Relaxed point defects in SiHfO4 (I41/a)

Each is one defect in a periodic cell, named by the atoms that it adds and removes. Nearby atoms may have rearranged, and its site needn't be the most stable one. Unless it was free, the lattice is the bulk crystal's, which may come from another functional.

One interstitial Ag atom (AgHf18O72Si18, charge +1), loosely relaxed in r2SCAN:
109
Lattice="0 0 -10.4608 -7.0799 -7.0799 -5.2304 -7.0799 7.0799 -5.2304" pbc="T T T"
O -13.381 -0.022 -18.792
O -11.037 -0.051 -17.825
Hf -9.417 3.534 -17.086
Hf -9.446 -1.24 -17.048
Si -11.792 1.177 -17.012
O -8.33 -4.283 -16.189
O -10.562 -2.826 -16.206
O -13.021 0.424 -16.194
O -8.341 0.391 -16.195
O -10.541 1.906 -16.193
O -8.369 5.191 -16.217
O -7.949 2.796 -15.501
O -8.337 -1.919 -15.191
O -10.658 -0.52 -15.242
Si -6.887 3.576 -14.464
Si -7.064 -5.887 -14.369
Hf -9.443 -3.559 -14.396
Si -11.866 -1.241 -14.359
Si -7.075 -1.199 -14.392
Hf -9.522 0.871 -14.44
Ag -9.324 3.365 -14.017
O -7.687 4.855 -13.68
O -7.822 -4.659 -13.576
O -11.066 -2.446 -13.58
O -6.347 -2.418 -13.567
O -12.588 0.002 -13.562
O -7.83 0.04 -13.586
O -11.206 2.219 -13.623
O -6.331 2.318 -13.574
O -5.466 -4.661 -12.568
O -8.704 -2.422 -12.593
O -3.971 -2.399 -12.601
O -10.214 -0.013 -12.635
O -5.472 0.04 -12.588
O -3.98 2.298 -12.602
O -5.458 4.765 -12.582
O -8.758 2.227 -12.303
Hf -7.107 -3.545 -11.774
Si -9.429 -1.195 -11.768
Si -4.729 -1.191 -11.763
Hf -11.84 1.165 -11.766
Hf -2.37 1.2 -11.798
Si -4.723 3.523 -11.777
Hf -7.053 5.906 -11.778
Hf -7.069 1.169 -11.747
Si -9.476 3.557 -11.525
O -8.219 -5.171 -10.965
O -10.652 -1.924 -10.959
O -5.988 -1.923 -10.971
O -12.953 -0.433 -10.96
O -8.215 -0.423 -10.97
O -3.498 -0.401 -10.97
O -5.94 2.772 -10.954
O -10.776 2.796 -10.902
O -8.161 4.298 -10.913
O -3.702 -2.735 -10.053
O -6.061 -4.3 -9.989
O -8.224 -2.783 -9.981
O -10.656 0.44 -9.99
O -5.966 0.427 -9.961
O -1.212 0.463 -9.978
O -3.486 1.912 -9.97
O -5.976 5.122 -9.978
O -8.212 1.933 -9.927
Hf -7.113 -5.93 -9.162
Si -4.868 -3.561 -9.177
Si -9.44 -3.55 -9.175
Hf -7.096 -1.174 -9.155
Hf -11.76 -1.143 -9.165
Hf -2.365 -1.02 -9.205
Si -4.734 1.184 -9.163
Si -9.437 1.171 -9.136
Hf -7.065 3.511 -9.145
O -8.695 -4.774 -8.35
O -10.196 -2.328 -8.357
O -8.712 -0.09 -8.361
O -5.507 -2.325 -8.31
O -3.995 -0.053 -8.349
O -10.204 2.405 -8.342
O -5.456 2.414 -8.35
O -8.68 4.66 -8.346
O -7.843 -2.329 -7.362
O -1.602 -0.041 -7.393
O -7.84 2.351 -7.424
O -3.1 2.385 -7.366
O -6.361 -4.786 -7.336
O -6.361 -0.054 -7.335
O -6.343 4.648 -7.334
O -3.084 -2.272 -7.211
Hf -4.681 3.524 -6.555
Si -7.1 5.899 -6.556
Si -7.092 -3.546 -6.532
Hf -4.754 -1.176 -6.528
Si -7.09 1.197 -6.502
Si -2.364 1.16 -6.54
O -5.769 1.893 -5.767
O -5.888 -2.778 -5.706
O -3.577 0.39 -5.732
O -3.563 2.759 -4.761
O -5.676 4.302 -4.77
O -5.856 -5.153 -4.741
O -3.568 -1.973 -4.724
O -5.846 -0.439 -4.731
O -1.135 -0.439 -4.749
Hf -4.753 -3.542 -3.903
Si -2.357 -1.186 -3.921
Hf -4.704 1.163 -3.932
O -3.108 0.048 -3.127
O -0.768 0.051 -2.135

One interstitial Ag atom (AgHf18O72Si18, charge +3), loosely relaxed in r2SCAN:
109
Lattice="0 0 -10.4608 -7.0799 -7.0799 -5.2304 -7.0799 7.0799 -5.2304" pbc="T T T"
O -13.421 -0.094 -18.82
O -10.967 0.057 -17.907
Hf -9.431 -1.271 -17.029
Si -11.814 1.197 -17.012
Hf -9.508 3.557 -17.029
O -8.308 -4.277 -16.222
O -10.574 -2.822 -16.202
O -13.019 0.379 -16.232
O -8.355 0.399 -16.179
O -10.594 1.918 -16.161
O -8.329 5.121 -16.177
O -10.612 -0.506 -15.261
O -8.319 -1.938 -15.236
O -8.351 2.701 -15.061
Si -6.867 3.338 -14.557
Si -7.067 -5.895 -14.364
Hf -9.439 -3.542 -14.401
Si -11.83 -1.2 -14.378
Si -7.057 -1.221 -14.443
Hf -9.462 0.924 -14.426
O -7.835 -4.653 -13.595
O -11.07 -2.424 -13.58
O -6.344 -2.429 -13.596
O -7.804 -0.02 -13.6
O -12.516 0.097 -13.61
O -10.999 2.445 -13.612
O -7.686 4.637 -13.627
O -6.263 2.226 -13.545
Ag -9.355 3.644 -13.502
O -5.519 -4.674 -12.58
O -8.7 -2.408 -12.602
O -3.976 -2.421 -12.626
O -10.219 -0.001 -12.624
O -5.396 -0.047 -12.648
O -3.969 2.288 -12.593
O -5.456 4.78 -12.553
O -8.618 1.957 -12.308
Hf -7.125 -3.548 -11.794
Si -9.421 -1.182 -11.769
Si -4.689 -1.24 -11.759
Hf -6.896 1.003 -11.802
Hf -11.861 1.134 -11.751
Hf -2.333 1.225 -11.824
Si -4.734 3.508 -11.766
Hf -7.095 5.889 -11.772
O -8.223 -5.159 -10.956
O -10.654 -1.924 -10.96
O -5.956 -1.941 -10.962
O -12.943 -0.449 -10.97
O -8.193 -0.432 -10.957
O -3.493 -0.382 -10.998
O -10.7 2.772 -10.958
Si -9.099 2.854 -11.036
O -5.943 2.742 -10.925
O -8.177 4.178 -10.903
O -3.608 -2.717 -10.094
O -6.004 -4.332 -9.99
O -8.214 -2.789 -9.985
O -10.697 0.404 -9.964
O -5.986 0.445 -9.963
O -1.193 0.475 -10.023
O -3.494 1.948 -9.98
O -5.981 5.146 -9.949
O -8.427 1.966 -9.814
Si -4.829 -3.486 -9.27
Hf -7.116 -5.932 -9.182
Si -9.44 -3.544 -9.179
Hf -11.803 -1.193 -9.159
Hf -7.103 -1.191 -9.159
Hf -2.455 -0.916 -9.238
Si -4.768 1.263 -9.188
Hf -7.04 3.592 -9.056
Si -9.636 1.065 -8.906
O -8.68 -4.766 -8.359
O -10.189 -2.32 -8.35
O -5.477 -2.293 -8.358
O -4.03 0.057 -8.374
O -8.669 -0.095 -8.304
O -10.281 2.435 -8.284
O -5.5 2.428 -8.292
O -8.703 4.66 -8.342
O -6.303 -4.782 -7.368
O -7.81 -2.322 -7.38
O -3.035 -1.898 -7.412
O -1.568 0.044 -7.434
O -3.105 2.44 -7.363
O -6.336 -0.006 -7.324
O -7.894 2.409 -7.299
O -6.335 4.678 -7.344
Si -7.064 -3.553 -6.562
Hf -4.745 -1.166 -6.553
Si -2.366 1.2 -6.565
Si -7.128 1.176 -6.516
Hf -4.668 3.569 -6.549
Si -7.117 5.893 -6.532
O -3.62 0.458 -5.773
O -5.857 -2.791 -5.737
O -6.029 2.049 -5.6
O -1.141 -0.477 -4.801
O -5.846 -0.423 -4.767
O -3.59 2.779 -4.753
O -5.758 4.302 -4.765
O -5.847 -5.167 -4.74
O -3.612 -1.937 -4.749
Si -2.367 -1.21 -3.961
Hf -4.771 -3.517 -3.938
Hf -4.644 1.124 -3.94
O -3.058 0.052 -3.153
O -0.74 0.038 -2.153

One interstitial Ag atom (AgHf18O72Si18, charge -1), loosely relaxed in r2SCAN:
109
Lattice="0 0 -10.4608 -7.0799 -7.0799 -5.2304 -7.0799 7.0799 -5.2304" pbc="T T T"
O -13.407 -0.07 -18.814
O -11.057 -0.087 -17.848
Hf -9.358 3.512 -17.115
Hf -9.436 -1.199 -17.04
Si -11.77 1.156 -17.023
O -10.497 1.859 -16.257
O -8.246 -4.235 -16.231
O -10.556 -2.797 -16.209
O -13.007 0.425 -16.196
O -8.294 0.377 -16.206
O -8.257 5.132 -16.237
O -8.036 2.635 -15.256
O -8.328 -1.898 -15.177
O -10.596 -0.477 -15.223
Ag -9.773 3.673 -14.512
Si -7.023 -5.89 -14.396
Hf -9.401 -3.537 -14.425
Si -11.807 -1.24 -14.396
Si -7.051 -1.233 -14.372
Hf -9.439 0.993 -14.394
Si -6.952 3.52 -14.363
O -7.821 -4.69 -13.601
O -11.042 -2.46 -13.608
O -6.332 -2.489 -13.61
O -12.577 -0.049 -13.576
O -7.773 0.018 -13.551
O -11.189 2.116 -13.618
O -7.776 4.748 -13.6
O -6.253 2.289 -13.517
O -5.465 -4.71 -12.593
O -8.711 -2.424 -12.61
O -10.182 -0.021 -12.635
O -8.717 2.304 -12.591
O -3.909 2.318 -12.587
O -5.464 4.746 -12.594
O -5.384 0.037 -12.481
O -3.988 -2.468 -12.374
Hf -7.126 -3.572 -11.812
Si -9.432 -1.211 -11.764
Hf -11.791 1.142 -11.795
Hf -7.031 1.13 -11.774
Hf -2.268 1.224 -11.803
Si -4.697 3.525 -11.784
Hf -7.066 5.883 -11.795
Si -9.426 3.521 -11.69
Si -4.758 -1.245 -11.484
O -6.367 -1.831 -11.248
O -10.673 -1.953 -10.977
O -12.91 -0.465 -10.981
O -3.36 -0.348 -10.998
O -10.682 2.769 -10.956
O -5.911 2.767 -10.961
O -8.163 4.267 -10.958
O -8.217 -5.194 -10.95
O -8.299 -0.364 -10.932
O -6.047 -4.237 -9.994
O -8.266 -2.782 -9.991
O -10.658 0.405 -9.993
O -5.951 0.46 -9.967
O -1.137 0.474 -10.037
O -8.201 1.945 -9.999
O -3.45 1.937 -9.958
O -5.942 5.118 -10.008
O -4.758 -1.787 -9.794
Hf -7.056 -5.937 -9.17
Si -9.447 -3.554 -9.158
Si -4.894 -3.425 -9.15
Hf -11.782 -1.181 -9.18
Hf -7.028 -1.237 -9.202
Hf -2.403 -0.927 -9.2
Si -9.408 1.143 -9.201
Si -4.712 1.217 -9.163
Hf -7.048 3.518 -9.179
O -8.646 -4.765 -8.37
O -10.216 -2.325 -8.365
O -8.659 -0.072 -8.378
O -10.167 2.373 -8.38
O -5.448 2.431 -8.357
O -8.671 4.646 -8.371
O -3.978 0.06 -8.257
O -5.741 -2.656 -7.934
O -7.915 -2.301 -7.357
O -1.597 -0.037 -7.381
O -7.773 2.345 -7.403
O -6.306 4.629 -7.376
O -6.37 -4.924 -7.294
O -6.321 -0.117 -7.335
O -3.085 2.408 -7.33
O -3.105 -2.266 -7.202
Si -6.97 -3.494 -6.658
Si -7.05 5.879 -6.585
Si -7.049 1.142 -6.53
Si -2.368 1.159 -6.53
Hf -4.696 3.504 -6.549
Hf -4.734 -1.204 -6.446
O -5.771 1.863 -5.762
O -3.553 0.379 -5.69
O -5.87 -2.797 -5.61
O -1.103 -0.469 -4.763
O -5.778 -5.183 -4.72
O -5.824 -0.446 -4.692
O -3.577 2.747 -4.729
O -5.761 4.254 -4.741
O -3.595 -1.954 -4.644
Hf -4.725 -3.569 -3.888
Si -2.334 -1.176 -3.915
Hf -4.668 1.132 -3.869
O -3.052 0.07 -3.128
O -0.743 0.004 -2.177

One interstitial Ag atom (AgHf18O72Si18, charge -3), loosely relaxed in r2SCAN:
109
Lattice="0 0 -10.4608 -7.0799 -7.0799 -5.2304 -7.0799 7.0799 -5.2304" pbc="T T T"
O -13.397 -0.071 -18.81
O -11.058 -0.068 -17.832
Hf -9.323 3.572 -17.109
Hf -9.444 -1.173 -17.012
Si -11.759 1.177 -16.994
O -10.485 1.901 -16.257
O -8.218 5.171 -16.275
O -8.283 -4.197 -16.208
O -10.568 -2.782 -16.206
O -12.993 0.442 -16.163
O -8.299 0.39 -16.177
O -7.993 2.68 -15.301
O -8.336 -1.892 -15.166
O -10.64 -0.46 -15.214
Ag -9.739 3.619 -14.458
Si -7.029 -5.894 -14.383
Hf -9.394 -3.539 -14.419
Si -11.821 -1.277 -14.412
Si -7.044 -1.236 -14.371
Si -6.922 3.528 -14.381
Hf -9.442 1.043 -14.324
O -11.551 1.9 -13.738
O -7.808 -4.671 -13.595
O -11.044 -2.486 -13.62
O -6.323 -2.49 -13.603
O -7.756 4.756 -13.629
O -12.682 -0.237 -13.492
O -7.753 -0.028 -13.514
O -6.234 2.295 -13.531
O -5.459 -4.704 -12.584
O -8.716 -2.428 -12.596
O -10.225 -0.047 -12.626
O -3.892 2.324 -12.584
O -5.464 4.744 -12.599
O -5.335 0.02 -12.502
O -3.984 -2.46 -12.395
O -8.633 2.017 -12.429
Si -9.465 3.48 -12.017
Hf -7.111 -3.554 -11.804
Si -9.437 -1.206 -11.757
Hf -11.811 1.146 -11.793
Hf -2.238 1.226 -11.802
Si -4.696 3.524 -11.787
Hf -7.109 5.853 -11.803
Hf -7.005 1.068 -11.749
Si -4.734 -1.255 -11.475
O -6.356 -1.797 -11.239
O -10.724 2.809 -11.112
O -8.205 4.209 -11.094
O -10.676 -1.955 -10.972
O -12.909 -0.463 -10.962
O -3.355 -0.336 -11.002
O -5.89 2.742 -10.964
O -8.201 -5.17 -10.939
O -8.314 -0.391 -10.892
O -6.08 -4.152 -10.019
O -8.271 -2.769 -9.976
O -10.656 0.422 -9.987
O -5.929 0.434 -9.956
O -1.147 0.5 -10.031
O -3.452 1.95 -9.958
O -5.953 5.083 -10.042
O -8.145 1.899 -9.941
O -4.716 -1.819 -9.782
Hf -6.957 -5.905 -9.151
Hf -7.014 -1.255 -9.18
Hf -11.776 -1.17 -9.175
Hf -2.46 -0.942 -9.199
Si -9.394 1.142 -9.194
Si -4.718 1.238 -9.168
Hf -7.08 3.494 -9.219
Si -9.442 -3.552 -9.146
Si -4.857 -3.504 -9.092
O -8.629 -4.756 -8.367
O -10.216 -2.321 -8.354
O -8.681 -0.086 -8.354
O -10.164 2.395 -8.421
O -5.46 2.444 -8.37
O -8.654 4.665 -8.415
O -4 0.105 -8.245
O -5.738 -2.679 -7.911
O -1.557 0.02 -7.396
O -7.784 2.336 -7.408
O -6.313 4.566 -7.364
O -7.917 -2.283 -7.341
O -6.345 -0.105 -7.334
O -3.076 2.415 -7.325
O -6.441 -4.932 -7.213
O -3.091 -2.01 -7.183
Si -6.985 -3.473 -6.63
Hf -4.695 3.5 -6.553
Si -7.005 5.895 -6.647
Hf -4.725 -1.173 -6.453
Si -7.064 1.154 -6.519
Si -2.345 1.174 -6.52
O -5.759 1.862 -5.775
O -3.533 0.407 -5.673
O -5.9 -2.769 -5.582
O -1.081 -0.467 -4.788
O -5.779 -5.177 -4.703
O -5.829 -0.424 -4.683
O -3.57 2.754 -4.719
O -5.723 4.26 -4.741
O -3.616 -1.932 -4.633
Si -2.327 -1.16 -3.955
Hf -4.707 -3.556 -3.906
Hf -4.656 1.128 -3.861
O -3.023 0.082 -3.141
O -0.748 0.025 -2.187

One interstitial Ag atom (AgHf18O72Si18, charge -2, atomic moments summing to 0.9 μB), loosely relaxed in r2SCAN:
109
Lattice="0 0 -10.4608 -7.0799 -7.0799 -5.2304 -7.0799 7.0799 -5.2304" pbc="T T T"
O -13.413 -0.076 -18.822
O -11.071 -0.093 -17.873
Hf -9.354 3.492 -17.12
Hf -9.448 -1.181 -17.023
Si -11.784 1.143 -17.036
O -10.508 1.844 -16.302
O -8.266 5.131 -16.252
O -8.267 -4.211 -16.213
O -10.555 -2.806 -16.206
O -13.029 0.424 -16.213
O -8.293 0.376 -16.209
O -10.65 -0.472 -15.275
O -7.939 2.649 -15.328
O -8.334 -1.886 -15.16
Ag -9.705 3.659 -14.54
Si -7.031 -5.895 -14.399
Hf -9.4 -3.531 -14.42
Si -11.814 -1.237 -14.414
Si -7.06 -1.215 -14.351
Hf -9.45 1.041 -14.407
Si -6.919 3.52 -14.373
O -7.824 -4.693 -13.598
O -11.042 -2.451 -13.613
O -6.333 -2.482 -13.604
O -12.605 -0.072 -13.578
O -7.748 4.729 -13.595
O -7.746 0.03 -13.517
O -11.308 2.125 -13.543
O -6.233 2.29 -13.517
O -5.473 -4.711 -12.601
O -8.708 -2.424 -12.602
O -10.204 -0.015 -12.631
O -8.711 2.304 -12.57
O -3.903 2.313 -12.581
O -5.453 4.746 -12.591
O -5.375 0.03 -12.475
O -3.983 -2.472 -12.376
Hf -7.116 -3.569 -11.803
Si -9.436 -1.195 -11.778
Hf -7.038 1.119 -11.78
Hf -11.807 1.15 -11.793
Hf -2.251 1.226 -11.798
Si -4.695 3.521 -11.783
Hf -7.074 5.873 -11.804
Si -9.437 3.522 -11.7
Si -4.745 -1.249 -11.474
O -6.349 -1.837 -11.219
O -10.661 -1.954 -10.977
O -12.915 -0.471 -10.985
O -3.358 -0.332 -11.011
O -5.912 2.762 -10.965
O -8.178 4.27 -10.958
O -8.217 -5.186 -10.947
O -8.299 -0.37 -10.931
O -10.684 2.777 -10.943
O -1.128 0.48 -10.058
O -6.033 -4.235 -9.996
O -8.254 -2.785 -9.977
O -10.658 0.407 -9.995
O -5.95 0.455 -9.959
O -8.193 1.937 -9.995
O -5.952 5.107 -10.015
O -3.45 1.933 -9.944
O -4.692 -1.797 -9.792
Hf -7.045 -5.931 -9.171
Si -9.445 -3.552 -9.157
Hf -11.776 -1.175 -9.186
Hf -7.021 -1.241 -9.183
Hf -2.45 -0.924 -9.203
Si -9.405 1.139 -9.204
Si -4.718 1.222 -9.153
Hf -7.049 3.514 -9.185
Si -4.844 -3.471 -9.12
O -8.651 -4.767 -8.369
O -10.213 -2.326 -8.362
O -8.666 -0.08 -8.38
O -10.165 2.375 -8.391
O -5.446 2.445 -8.362
O -8.672 4.641 -8.379
O -4.011 0.068 -8.228
O -5.743 -2.652 -7.947
O -1.598 -0.038 -7.378
O -7.77 2.335 -7.422
O -6.311 4.617 -7.374
O -6.431 -4.934 -7.263
O -7.917 -2.291 -7.345
O -6.333 -0.115 -7.324
O -3.083 2.408 -7.326
O -3.12 -2.269 -7.209
Si -6.984 -3.487 -6.648
Hf -4.689 3.511 -6.553
Si -7.055 5.875 -6.592
Si -7.048 1.156 -6.51
Si -2.363 1.158 -6.528
Hf -4.74 -1.196 -6.448
O -5.731 1.854 -5.781
O -3.542 0.375 -5.682
O -5.87 -2.797 -5.612
O -1.102 -0.467 -4.766
O -5.782 -5.181 -4.715
O -5.828 -0.443 -4.688
O -3.57 2.746 -4.728
O -5.727 4.258 -4.744
O -3.6 -1.949 -4.641
Hf -4.728 -3.566 -3.886
Si -2.331 -1.175 -3.919
Hf -4.663 1.127 -3.865
O -3.049 0.068 -3.129
O -0.752 -0.007 -2.19

One interstitial Ag atom (AgHf18O72Si18, atomic moments summing to 0.9 μB), loosely relaxed in r2SCAN:
109
Lattice="0 0 -10.4608 -7.0799 -7.0799 -5.2304 -7.0799 7.0799 -5.2304" pbc="T T T"
O -13.381 -0.025 -18.802
O -11.054 -0.082 -17.817
Hf -9.481 3.567 -17.107
Hf -9.444 -1.213 -17.009
Si -11.777 1.165 -17.007
O -8.329 -4.265 -16.2
O -10.559 -2.818 -16.169
O -13.013 0.422 -16.184
O -8.298 0.37 -16.183
O -10.483 1.849 -16.226
O -8.3 5.144 -16.212
O -8.312 -1.937 -15.188
O -10.578 -0.482 -15.199
O -8.084 2.653 -15.183
Si -6.998 -5.848 -14.374
Hf -9.441 -3.544 -14.387
Si -11.808 -1.211 -14.366
Si -7.062 -1.219 -14.377
Hf -9.412 1.032 -14.411
Si -6.949 3.53 -14.335
Ag -9.701 3.781 -14.3
O -11.194 2.221 -13.723
O -7.819 -4.666 -13.577
O -6.347 -2.47 -13.594
O -11.055 -2.441 -13.571
O -12.574 0.007 -13.565
O -7.788 0.02 -13.554
O -7.699 4.815 -13.565
O -6.255 2.298 -13.491
O -3.913 -2.288 -12.791
O -5.449 -4.661 -12.556
O -8.71 -2.402 -12.589
O -10.205 0.025 -12.619
O -3.937 2.298 -12.561
O -5.444 4.751 -12.551
O -5.405 -0.007 -12.513
O -8.708 2.28 -12.537
Hf -7.142 -3.557 -11.775
Si -9.458 -1.184 -11.763
Hf -7.02 1.118 -11.754
Hf -11.821 1.161 -11.789
Hf -2.353 1.176 -11.789
Si -4.705 3.513 -11.752
Hf -7.046 5.883 -11.746
Si -4.701 -1.341 -11.64
Si -9.398 3.515 -11.636
O -6.208 -1.853 -11.053
O -10.682 -1.936 -10.959
O -12.912 -0.446 -10.973
O -10.686 2.76 -10.96
O -8.258 -5.165 -10.918
O -3.451 -0.458 -10.915
O -8.287 -0.378 -10.937
O -5.904 2.745 -10.918
O -8.116 4.243 -10.925
O -4.195 -2.873 -10.621
O -1.078 0.514 -10.069
O -6.202 -4.328 -9.967
O -8.285 -2.771 -9.981
O -10.68 0.42 -9.976
O -8.207 1.93 -9.954
O -5.943 5.131 -9.965
O -5.952 0.405 -9.937
O -3.453 1.88 -9.934
Si -4.953 -3.578 -9.286
Hf -7.143 -5.97 -9.153
Hf -11.78 -1.176 -9.155
Hf -7.133 -1.181 -9.165
Si -9.444 1.167 -9.171
Si -9.458 -3.56 -9.145
Hf -2.233 -0.825 -9.119
Si -4.728 1.172 -9.142
Hf -7.05 3.513 -9.138
O -5.489 -2.309 -8.391
O -10.202 2.404 -8.373
O -8.659 4.645 -8.363
O -8.684 -4.768 -8.328
O -10.201 -2.327 -8.329
O -8.715 -0.059 -8.34
O -3.975 -0.035 -8.3
O -5.456 2.397 -8.325
O -7.833 -2.315 -7.366
O -6.344 -4.789 -7.341
O -6.346 -0.06 -7.344
O -1.564 0.01 -7.324
O -7.838 2.388 -7.345
O -3.101 2.412 -7.334
O -6.314 4.64 -7.344
O -3.044 -2.259 -7.157
Si -7.066 5.882 -6.553
Si -7.09 -3.546 -6.549
Hf -4.722 -1.185 -6.537
Si -7.081 1.174 -6.516
Si -2.388 1.184 -6.5
Hf -4.713 3.513 -6.523
O -5.854 -2.791 -5.752
O -3.605 0.411 -5.718
O -5.819 1.894 -5.722
O -3.571 -1.948 -4.761
O -5.801 -5.13 -4.747
O -5.829 -0.466 -4.714
O -1.146 -0.479 -4.749
O -3.597 2.756 -4.716
O -5.769 4.27 -4.725
Hf -4.715 -3.511 -3.945
Si -2.381 -1.207 -3.899
Hf -4.706 1.126 -3.884
O -3.064 0.084 -3.133
O -0.751 0.021 -2.142

One interstitial Ag atom (AgHf18O72Si18, charge +2, atomic moments summing to 0.9 μB), loosely relaxed in r2SCAN:
109
Lattice="0 0 -10.4608 -7.0799 -7.0799 -5.2304 -7.0799 7.0799 -5.2304" pbc="T T T"
O -13.394 -0.071 -18.82
O -10.966 0.043 -17.899
Hf -9.426 -1.26 -17.024
Si -11.808 1.192 -17.015
Hf -9.468 3.542 -17.004
O -8.322 -4.278 -16.221
O -10.575 -2.809 -16.208
O -13.017 0.385 -16.229
O -8.332 0.401 -16.193
O -10.584 1.916 -16.169
O -8.332 5.137 -16.177
O -10.599 -0.488 -15.251
O -8.314 -1.941 -15.233
O -8.305 2.736 -15.123
Si -7.073 -5.893 -14.364
Hf -9.441 -3.538 -14.407
Si -11.821 -1.201 -14.387
Si -7.056 -1.22 -14.442
Hf -9.443 0.963 -14.438
Si -6.966 3.478 -14.442
O -7.826 -4.635 -13.599
O -11.066 -2.425 -13.586
O -6.336 -2.423 -13.589
O -7.801 -0.019 -13.599
O -12.549 0.059 -13.604
O -11.082 2.307 -13.625
O -6.304 2.264 -13.57
O -7.727 4.758 -13.608
Ag -9.444 3.62 -13.363
O -5.391 -0.039 -12.654
O -5.512 -4.676 -12.58
O -8.7 -2.41 -12.598
O -3.965 -2.438 -12.597
O -10.223 -0.005 -12.626
O -3.983 2.293 -12.606
O -5.46 4.773 -12.566
O -8.62 1.926 -12.306
Hf -7.119 -3.544 -11.792
Si -9.431 -1.186 -11.77
Si -4.683 -1.237 -11.766
Hf -6.891 0.991 -11.814
Hf -11.867 1.129 -11.773
Hf -2.348 1.215 -11.817
Si -4.732 3.515 -11.77
Hf -7.096 5.895 -11.782
O -8.222 -5.151 -10.952
O -10.664 -1.928 -10.958
O -5.949 -1.933 -10.963
O -12.947 -0.455 -10.971
O -8.194 -0.437 -10.962
O -3.493 -0.4 -10.984
O -10.708 2.766 -10.954
Si -9.103 2.86 -11.047
O -5.945 2.736 -10.943
O -8.164 4.17 -10.898
O -6.015 -4.325 -10.002
O -8.211 -2.786 -9.981
O -3.579 -2.758 -10.042
O -10.702 0.403 -9.965
O -5.986 0.446 -9.978
O -1.202 0.474 -10.012
O -3.498 1.96 -10.007
O -5.967 5.137 -9.964
O -8.418 1.965 -9.823
Hf -7.119 -5.935 -9.18
Si -9.437 -3.541 -9.175
Si -4.815 -3.542 -9.244
Hf -11.812 -1.205 -9.169
Hf -7.085 -1.196 -9.156
Hf -2.442 -0.946 -9.196
Si -4.762 1.265 -9.212
Hf -7.035 3.597 -9.061
Si -9.624 1.066 -8.926
O -8.688 -4.769 -8.361
O -10.19 -2.317 -8.354
O -5.464 -2.325 -8.354
O -4.025 0.082 -8.381
O -8.677 -0.105 -8.32
O -10.269 2.425 -8.281
O -5.488 2.441 -8.332
O -8.699 4.662 -8.338
O -6.329 -4.789 -7.365
O -7.813 -2.328 -7.379
O -6.355 -0.039 -7.366
O -1.531 0.081 -7.435
O -3.102 2.442 -7.368
O -3.057 -1.789 -7.348
O -7.862 2.401 -7.315
O -6.339 4.673 -7.344
Si -7.071 -3.555 -6.553
Hf -4.747 -1.149 -6.554
Si -2.363 1.206 -6.564
Si -7.09 1.168 -6.53
Hf -4.685 3.545 -6.55
Si -7.117 5.894 -6.536
O -3.59 0.45 -5.758
O -5.861 -2.794 -5.731
O -5.884 1.953 -5.712
O -1.14 -0.484 -4.796
O -5.849 -0.422 -4.765
O -3.584 2.79 -4.756
O -5.794 4.273 -4.766
O -5.853 -5.163 -4.746
O -3.615 -1.95 -4.723
Si -2.374 -1.204 -3.951
Hf -4.668 1.154 -3.967
Hf -4.768 -3.525 -3.927
O -3.069 0.061 -3.153
O -0.753 0.038 -2.147
